Relaxed surfaces of LaCu3Ga4O12 (Im-3)

Miller indices refer to the conventional cell with roughly a = 7.3 Å. A slab's termination, or an adsorbate's site, needn't be the most stable one. Unless it was free, the lattice is the bulk crystal's, which may come from another functional.

A (210) slab (21 Cu, 28 Ga, 7 La and 84 O atoms), relaxed in r2SCAN:
140
Lattice="7.3494 0 0 0 16.4337 0 0 0 27.1436" pbc="T T F"
O 4.45 16.002 7.287
Ga 5.344 0.981 7.775
O 2.261 5.638 7.909
O 5.03 5.516 7.992
O 4.921 2.619 8.139
O 0.055 9.356 8.333
O 2.196 2.65 8.402
La 7.106 6.639 8.473
O 7.269 4.306 8.59
Cu 3.692 6.575 8.563
Ga 1.794 9.3 8.585
Cu 4.001 14.806 8.57
O 2.743 10.706 9.049
O 3.71 13.074 9.039
Ga 1.744 4.289 9.106
O 2.318 7.704 9.16
O 5.014 7.656 9.21
O 6.232 0.382 9.345
Ga 5.51 4.132 9.252
O 5.221 10.497 9.397
Cu 0.051 15.361 9.427
Ga 5.404 12.312 9.619
Ga 2.001 12.372 9.622
O 1.286 0.31 9.674
O 0.103 11.801 9.664
O 1.35 14.185 9.93
O 6.021 14.185 9.852
La 3.431 1.833 10.071
O 3.662 4.328 10.092
Cu 0.022 1.617 10.165
Cu 7.203 9.964 10.154
O 3.743 15.683 10.268
Cu 3.832 9.921 10.389
O 1.223 5.596 10.627
O 7.314 8.14 10.634
O 5.93 2.662 10.684
O 6.074 5.562 10.679
O 1.263 2.729 10.869
Ga 5.471 7.381 11.05
Ga 1.783 7.39 11.078
Ga 1.996 15.606 11.182
Ga 5.372 15.579 11.263
O 3.619 6.752 11.429
O 2.404 9.277 11.461
O 2.312 12.052 11.458
O 5.034 12.078 11.498
O 4.936 9.225 11.645
Cu 3.635 4.943 11.846
Cu 7.344 4.937 11.842
O 7.268 15.755 11.812
O 7.309 10.595 11.965
La 7.334 13.152 12.011
Cu 3.664 13.139 12.085
O 2.393 0.612 12.349
O 4.9 0.622 12.345
O 3.638 3.13 12.305
Ga 5.492 2.481 12.584
O 2.303 14.292 12.554
O 4.996 14.27 12.596
Ga 1.79 2.474 12.694
Ga 1.803 10.654 12.773
Ga 5.515 10.682 12.86
O 1.327 7.11 12.998
O 5.973 7.105 12.966
O 7.3 1.79 13.073
O 1.235 4.321 13.136
O 6.085 4.292 13.076
O 3.647 10.851 13.523
Cu 3.649 0 13.572
Cu 7.275 0 13.572
O 3.647 5.583 13.62
La 3.642 8.217 13.572
Cu 7.316 8.217 13.572
O 1.235 12.113 14.007
O 1.327 9.323 14.146
O 6.085 12.141 14.067
O 7.3 14.644 14.07
O 5.973 9.328 14.177
Ga 5.515 5.752 14.284
Ga 1.803 5.78 14.37
Ga 1.79 13.96 14.45
O 4.996 2.163 14.548
O 2.303 2.142 14.59
Ga 5.492 13.952 14.56
O 3.638 13.304 14.839
O 2.393 15.822 14.794
O 4.9 15.812 14.799
Cu 3.664 3.295 15.059
La 7.334 3.282 15.132
O 7.309 5.839 15.178
O 7.268 0.678 15.331
Cu 3.635 11.49 15.298
Cu 7.344 11.497 15.302
O 4.936 7.209 15.498
O 5.034 4.355 15.645
O 2.312 4.382 15.686
O 2.404 7.157 15.682
O 3.619 9.682 15.715
Ga 5.372 0.855 15.881
Ga 1.996 0.828 15.961
Ga 1.783 9.044 16.066
Ga 5.471 9.053 16.094
O 1.263 13.705 16.274
O 7.314 8.294 16.509
O 1.223 10.838 16.516
O 6.074 10.872 16.464
O 5.93 13.772 16.46
Cu 3.832 6.513 16.754
O 3.743 0.751 16.875
Cu 7.203 6.469 16.989
Cu 0.022 14.817 16.978
O 3.662 12.106 17.051
La 3.431 14.6 17.073
O 1.35 2.249 17.213
O 6.021 2.249 17.292
Ga 2.001 4.062 17.521
Ga 5.404 4.122 17.524
O 0.103 4.632 17.48
O 1.286 16.124 17.469
Cu 0.051 1.072 17.717
O 5.221 5.936 17.747
O 6.232 16.051 17.799
O 5.014 8.778 17.933
Ga 5.51 12.301 17.891
O 2.318 8.73 17.983
Ga 1.744 12.145 18.038
O 3.71 3.359 18.104
O 2.743 5.728 18.095
Cu 4.001 1.628 18.574
Ga 1.794 7.133 18.558
Cu 3.692 9.858 18.58
O 7.269 12.128 18.553
La 7.106 9.795 18.671
O 2.196 13.784 18.742
O 0.055 7.077 18.81
O 4.921 13.814 19.004
O 2.261 10.796 19.235
O 5.03 10.918 19.152
Ga 5.344 15.452 19.368
O 4.45 0.432 19.856

A (201) slab (21 Cu, 28 Ga, 7 La and 84 O atoms), relaxed in r2SCAN:
140
Lattice="7.3494 0 0 0 16.4337 0 0 0 27.1436" pbc="T T F"
O 3.412 10.975 7.481
O 6.274 8.666 8.02
O 1.483 8.809 8.067
O 4.772 6.072 8.291
Ga 4.632 11.848 8.369
O 2.246 5.792 8.525
O 1.646 0.644 8.552
La 3.792 1.597 8.625
Cu 0.093 9.885 8.633
O 0.078 3.947 8.674
Ga 5.824 4.723 8.671
Cu 3.158 9.605 8.663
O 7.199 14.969 8.771
Cu 0.521 2.078 9.006
O 4.899 13.554 8.984
O 2.281 13.785 9.134
O 6.106 11.077 9.19
Ga 1.515 7.354 9.294
Ga 5.579 7.586 9.334
O 1.255 11.085 9.345
O 6.152 1.17 9.443
Ga 1.594 15.457 9.365
O 2.138 2.878 9.482
O 7.19 6.461 9.537
O 3.55 8.051 9.451
O 4.809 3.49 9.567
Ga 5.767 15.689 9.624
Cu 3.543 5.785 9.727
O 3.929 15.971 9.941
La 0.045 12.986 10.086
O 3.718 10.446 10.334
Cu 3.598 13.242 10.279
Cu 0.219 4.831 10.397
O 1.318 8.73 10.818
O 5.964 8.8 10.835
O 4.911 6.244 10.908
O 2.271 6.187 10.969
Ga 5.562 2.483 11.063
O 0.093 3.128 11.086
Ga 1.812 10.663 11.108
Ga 5.507 10.679 11.134
O 3.793 1.67 11.205
Ga 2.082 2.535 11.299
O 5.048 12.615 11.336
O 1.335 15.355 11.264
O 2.252 12.629 11.4
O 6.166 15.25 11.399
O 7.324 10.958 11.811
La 3.641 8.226 11.901
Cu 3.778 16.373 11.852
Cu 0.063 0.04 11.962
Cu 7.326 8.226 11.966
O 0.039 5.431 12.146
O 5.134 3.853 12.443
O 6.132 1.247 12.52
O 1.337 1.263 12.501
O 2.429 3.901 12.49
O 3.69 14.66 12.504
Ga 5.5 5.786 12.703
Ga 5.528 13.928 12.733
Ga 1.806 13.966 12.716
Ga 1.896 5.793 12.798
O 7.339 13.224 12.841
O 2.402 10.272 12.945
O 4.897 10.282 12.967
O 1.351 7.665 13.12
O 5.949 7.669 13.065
O 3.706 6.116 13.495
O 3.706 0.457 13.649
Cu 3.801 3.287 13.572
La 7.348 3.287 13.572
Cu 3.644 11.504 13.572
Cu 7.334 11.504 13.572
O 1.351 15.342 14.024
O 5.949 15.338 14.078
O 2.402 12.735 14.199
O 4.897 12.725 14.177
Ga 1.896 0.78 14.345
O 7.339 9.784 14.302
Ga 5.5 0.788 14.441
Ga 1.806 9.041 14.427
Ga 5.528 9.08 14.411
O 1.337 5.31 14.643
O 6.132 5.326 14.623
O 3.69 8.347 14.639
O 2.429 2.673 14.654
O 5.134 2.721 14.701
O 0.039 1.142 14.997
Cu 0.063 6.534 15.182
La 3.641 14.781 15.243
Cu 7.326 14.781 15.178
Cu 3.778 6.634 15.292
O 7.324 12.049 15.332
O 6.166 7.757 15.745
O 2.252 10.378 15.744
Ga 2.082 4.039 15.844
O 5.048 10.393 15.808
O 3.793 4.904 15.939
O 1.335 7.653 15.88
Ga 1.812 12.344 16.035
Ga 5.507 12.329 16.01
O 0.093 3.446 16.058
Ga 5.562 4.09 16.081
O 4.911 0.329 16.236
O 2.271 0.386 16.175
O 5.964 14.208 16.309
O 1.318 14.278 16.325
Cu 0.219 1.742 16.747
O 3.718 12.561 16.81
Cu 3.598 9.765 16.864
La 0.045 10.022 17.058
O 3.929 7.036 17.203
Cu 3.543 0.788 17.416
Ga 5.767 7.318 17.52
O 7.19 0.112 17.607
O 4.809 3.083 17.577
O 2.138 3.695 17.662
O 6.152 5.403 17.701
O 3.55 14.956 17.693
Ga 1.594 7.55 17.779
O 1.255 11.922 17.798
Ga 5.579 15.422 17.809
Ga 1.515 15.653 17.849
O 2.281 9.222 18.01
O 6.106 11.931 17.954
Cu 0.521 4.496 18.137
O 4.899 9.453 18.16
O 7.199 8.038 18.372
Ga 5.824 1.851 18.472
O 0.078 2.626 18.469
La 3.792 4.976 18.519
Cu 0.093 13.122 18.511
Cu 3.158 13.402 18.481
O 2.246 0.782 18.618
O 1.646 5.929 18.592
Ga 4.632 11.16 18.775
O 4.772 0.502 18.853
O 1.483 14.198 19.076
O 6.274 14.341 19.123
O 3.412 12.033 19.663
